Relaxed structures: R-3m RbLaO2(10-14) on P4/nmm LaOF(100)

3 cells of RbLaO2(10-14) on 4 of LaOF(100), with [20-2-1] along [010]; the film is strained by +4.3% and +3.8% in the plane and −2.8% along its normal. The learned potential PET-MAD placed the film on the substrate, for up to three pairs of terminations. DFT then relaxed up to 6 Å on each side of the interface, with the rest of the substrate held and the rest of the film rigid, and the same atoms of each slab alone.

The interface (36 F, 57 La, 78 O and 21 Rb atoms), relaxed in r2SCAN+rVV10:
192
Lattice="8.1174 0 0 0 11.5943 0 0 0 48" pbc="T T F"
O 0.004 0.122 6.732
O 4.062 0.122 6.732
O 0.004 5.92 6.732
O 4.062 5.92 6.732
La 2.029 1.296 6.821
La 6.087 1.296 6.821
F 0.006 2.889 6.804
F 4.065 2.889 6.804
La 2.029 7.093 6.821
La 6.087 7.093 6.821
F 0.006 8.686 6.804
F 4.065 8.686 6.804
O 2.028 0.053 8.729
O 6.087 0.053 8.729
La -0.001 4.572 8.66
La 4.058 4.572 8.66
O 2.028 5.85 8.729
O 6.087 5.85 8.729
La -0.001 10.369 8.66
La 4.058 10.369 8.66
F 2.03 2.913 8.751
F 6.088 2.913 8.751
F 2.03 8.71 8.751
F 6.088 8.71 8.751
La 2.028 1.248 10.817
La 6.087 1.248 10.817
F 0 2.899 10.784
F 4.059 2.899 10.784
O 0 5.788 10.778
O 4.058 5.788 10.778
La 2.028 7.045 10.817
La 6.087 7.045 10.817
F 0 8.696 10.784
F 4.059 8.696 10.784
O 0 11.585 10.778
O 4.058 11.585 10.778
O 2.029 0 12.82
O 6.088 0 12.82
F 2.029 2.899 12.82
F 6.088 2.899 12.82
La 0 4.543 12.82
La 4.059 4.543 12.82
O 2.029 5.797 12.82
O 6.088 5.797 12.82
F 2.029 8.696 12.82
F 6.088 8.696 12.82
La 0 10.34 12.82
La 4.059 10.34 12.82
O 0 0 14.849
O 4.059 0 14.849
La 2.029 1.254 14.849
La 6.088 1.254 14.849
F 0 2.899 14.849
F 4.059 2.899 14.849
O 0 5.797 14.849
O 4.059 5.797 14.849
La 2.029 7.052 14.849
La 6.088 7.052 14.849
F 0 8.696 14.849
F 4.059 8.696 14.849
O 2.029 0 16.878
O 6.088 0 16.878
F 2.029 2.899 16.878
F 6.088 2.899 16.878
La 0 4.543 16.878
La 4.059 4.543 16.878
O 2.029 5.797 16.878
O 6.088 5.797 16.878
F 2.029 8.696 16.878
F 6.088 8.696 16.878
La 0 10.34 16.878
La 4.059 10.34 16.878
La 2.027 1.216 18.907
La 6.09 1.218 18.914
F 4.06 2.898 18.903
F 8.116 2.887 18.887
O 0.001 5.83 18.886
O 4.059 5.83 18.892
La 2.03 7.088 18.893
La 6.089 7.093 18.889
F 0.001 8.709 18.936
F 4.061 8.707 18.936
O 4.062 11.573 18.939
O 8.115 11.565 18.936
F 2.023 2.932 20.873
F 6.091 2.915 20.887
La 8.11 4.538 20.88
La 4.068 4.559 20.904
O 2.028 5.781 20.916
O 6.093 5.8 20.908
O 2.005 -0.001 20.961
O 6.115 0.01 20.982
F 2.01 8.676 20.997
F 6.116 8.676 21.003
La 0.004 10.371 21.087
La 4.059 10.372 21.081
F 4.085 2.974 22.834
O 4.067 0.218 22.942
La 6.068 1.421 22.905
La 2.066 1.464 22.868
F 8.072 2.997 22.868
La 2.052 6.934 22.904
La 6.09 6.947 22.904
O 8.091 5.692 22.953
O 4.083 5.826 22.953
F 4.078 8.626 22.963
O 8.109 0.183 23.085
F 8.112 8.548 23.056
O 1.648 2.112 25.112
La 0.055 4.353 25.101
Rb 4.086 4.198 25.201
O 1.655 6.163 25.231
O 6.441 1.996 25.37
O 6.517 6.223 25.441
La 0.119 0.174 25.518
Rb 4.085 8.079 25.596
La 0.119 8.162 25.63
O 1.603 9.896 25.65
Rb 4.097 11.434 25.552
O 6.622 9.896 25.794
O 7.841 4.199 27.523
O 7.875 0.389 27.894
La 6.283 2.237 27.904
Rb 2.265 2.27 27.9
O 7.911 7.969 27.922
Rb 2.263 6.024 28.013
La 6.295 6.069 27.984
La 6.33 9.982 28.117
O 4.733 4.185 28.208
Rb 2.289 9.993 28.216
O 4.745 0.308 28.264
O 4.739 8.032 28.266
O 6.083 2.244 30.445
O 6.083 6.108 30.445
O 6.083 9.973 30.445
Rb 0.424 0.292 30.654
La 4.487 0.298 30.651
Rb 0.424 4.157 30.654
La 4.487 4.163 30.651
Rb 0.424 8.021 30.654
La 4.487 8.028 30.651
O 2.884 2.216 30.857
O 2.884 6.08 30.857
O 2.884 9.945 30.857
O 4.227 0.311 33.059
O 4.227 4.176 33.059
O 4.227 8.041 33.059
La 2.631 2.231 33.264
Rb 6.685 2.224 33.267
La 2.631 6.095 33.264
Rb 6.685 6.089 33.267
La 2.631 9.96 33.264
Rb 6.685 9.954 33.267
O 1.028 0.283 33.47
O 1.028 4.148 33.47
O 1.028 8.013 33.47
O 2.371 2.244 35.672
O 2.371 6.108 35.672
O 2.371 9.973 35.672
La 0.775 0.298 35.877
Rb 4.829 0.292 35.881
La 0.775 4.163 35.877
Rb 4.829 4.157 35.881
La 0.775 8.028 35.877
Rb 4.829 8.021 35.881
O 7.289 2.216 36.084
O 7.289 6.08 36.084
O 7.289 9.945 36.084
O 0.546 0.292 38.305
O 0.546 4.157 38.305
O 0.546 8.022 38.305
Rb 2.938 2.223 38.46
La 7.092 2.226 38.526
Rb 2.938 6.087 38.46
La 7.092 6.091 38.526
Rb 2.938 9.952 38.46
La 7.092 9.956 38.526
O 5.464 0.29 38.711
O 5.464 4.154 38.711
O 5.464 8.019 38.711
O 6.825 2.231 40.85
O 6.825 6.096 40.85
O 6.825 9.96 40.85
La 5.128 0.286 40.988
La 5.128 4.151 40.988
La 5.128 8.015 40.988
O 3.724 2.235 41.091
O 3.724 6.1 41.091
O 3.724 9.964 41.091
Rb 1.086 0.297 41.268
Rb 1.086 4.162 41.268
Rb 1.086 8.026 41.268

The strained slab of R-3m RbLaO2(10-14) alone (21 La, 42 O and 21 Rb atoms), relaxed in r2SCAN+rVV10:
84
Lattice="8.1174 0 0 0 11.5943 0 0 0 30.24" pbc="T T F"
Rb 4.202 0.306 7.16
Rb 4.21 4.17 7.158
Rb 4.196 8.037 7.161
O 1.543 2.233 7.278
O 1.543 6.101 7.278
O 1.543 9.963 7.278
La 0.141 0.304 7.385
La 0.143 4.169 7.385
La 0.14 8.033 7.384
O 6.575 2.234 7.521
O 6.575 6.096 7.521
O 6.574 9.963 7.521
O 7.947 0.303 9.66
O 7.948 4.168 9.661
O 7.946 8.033 9.66
Rb 2.316 2.238 9.914
La 6.312 2.235 9.864
Rb 2.317 6.101 9.914
La 6.312 6.099 9.864
Rb 2.314 9.969 9.915
La 6.311 9.964 9.863
O 4.743 0.303 10.067
O 4.743 4.167 10.066
O 4.742 8.031 10.067
O 6.095 2.242 12.298
O 6.095 6.107 12.298
O 6.095 9.972 12.298
Rb 0.435 0.29 12.506
La 4.498 0.297 12.503
Rb 0.435 4.155 12.506
La 4.498 4.162 12.503
Rb 0.435 8.02 12.506
La 4.498 8.027 12.503
O 2.895 2.214 12.709
O 2.895 6.079 12.709
O 2.895 9.944 12.709
O 4.239 0.31 14.911
O 4.239 4.175 14.911
O 4.239 8.04 14.911
La 2.642 2.229 15.116
Rb 6.697 2.223 15.12
La 2.642 6.094 15.116
Rb 6.697 6.088 15.12
La 2.642 9.959 15.116
Rb 6.697 9.952 15.12
O 1.039 0.282 15.323
O 1.039 4.147 15.323
O 1.039 8.011 15.323
O 2.383 2.242 17.524
O 2.383 6.107 17.524
O 2.383 9.972 17.524
La 0.786 0.297 17.73
Rb 4.84 0.29 17.733
La 0.786 4.162 17.73
Rb 4.84 4.155 17.733
La 0.786 8.027 17.73
Rb 4.84 8.02 17.733
O 7.3 2.214 17.936
O 7.3 6.079 17.936
O 7.3 9.944 17.936
O 0.557 0.291 20.157
O 0.557 4.156 20.157
O 0.557 8.02 20.157
Rb 2.95 2.221 20.312
Rb 2.95 6.086 20.312
Rb 2.95 9.951 20.312
La 7.104 2.225 20.378
La 7.104 6.09 20.378
La 7.104 9.954 20.378
O 5.476 0.288 20.563
O 5.476 4.153 20.563
O 5.476 8.018 20.563
O 6.837 2.23 22.702
O 6.837 6.094 22.702
O 6.837 9.959 22.702
La 5.139 0.285 22.84
La 5.139 4.149 22.84
La 5.139 8.014 22.84
O 3.735 2.234 22.944
O 3.735 6.098 22.944
O 3.735 9.963 22.944
Rb 1.097 0.296 23.12
Rb 1.097 4.16 23.12
Rb 1.097 8.025 23.12
